Relaxed structures from a DFT study of a free-standing 1.17 nm thick (001) film of MoSi2 (I4/mmm); 9 atomic layers, both faces Si-terminated and cut 1.29 Å above the next Mo layer, with 9.7 F atoms/nm² adsorbed in an ordered layer on the top face

They can include metastable forms, forms that only their symmetry keeps from distorting, and reference structures, such as a clean host or a free molecule. Many lattices were held, and may come from another functional.

A film (1 F, 3 Mo and 6 Si atoms), relaxed in PBEsol:
10
Lattice="3.2033 0 0 0 3.2033 0 0 0 25.4" pbc="T T F"
Si 0.036 0.164 7.447
Mo 1.637 1.766 8.664
Si 0.036 0.164 9.939
Si 1.637 1.766 11.236
Mo 0.036 0.164 12.544
Si 1.637 1.766 13.841
Si 0.036 0.164 15.153
Mo 1.637 1.766 16.421
Si 0.036 0.164 17.722
F 0.036 0.164 19.329

A film (1 F, 3 Mo and 6 Si atoms), relaxed in r2SCAN:
10
Lattice="3.2033 0 0 0 3.2033 0 0 0 25.4" pbc="T T F"
Si 0.036 0.164 7.442
Mo 1.637 1.766 8.665
Si 0.036 0.164 9.938
Si 1.637 1.766 11.241
Mo 0.036 0.164 12.546
Si 1.637 1.766 13.84
Si 0.036 0.164 15.157
Mo 1.637 1.766 16.425
Si 0.036 0.164 17.721
F 0.036 0.164 19.32
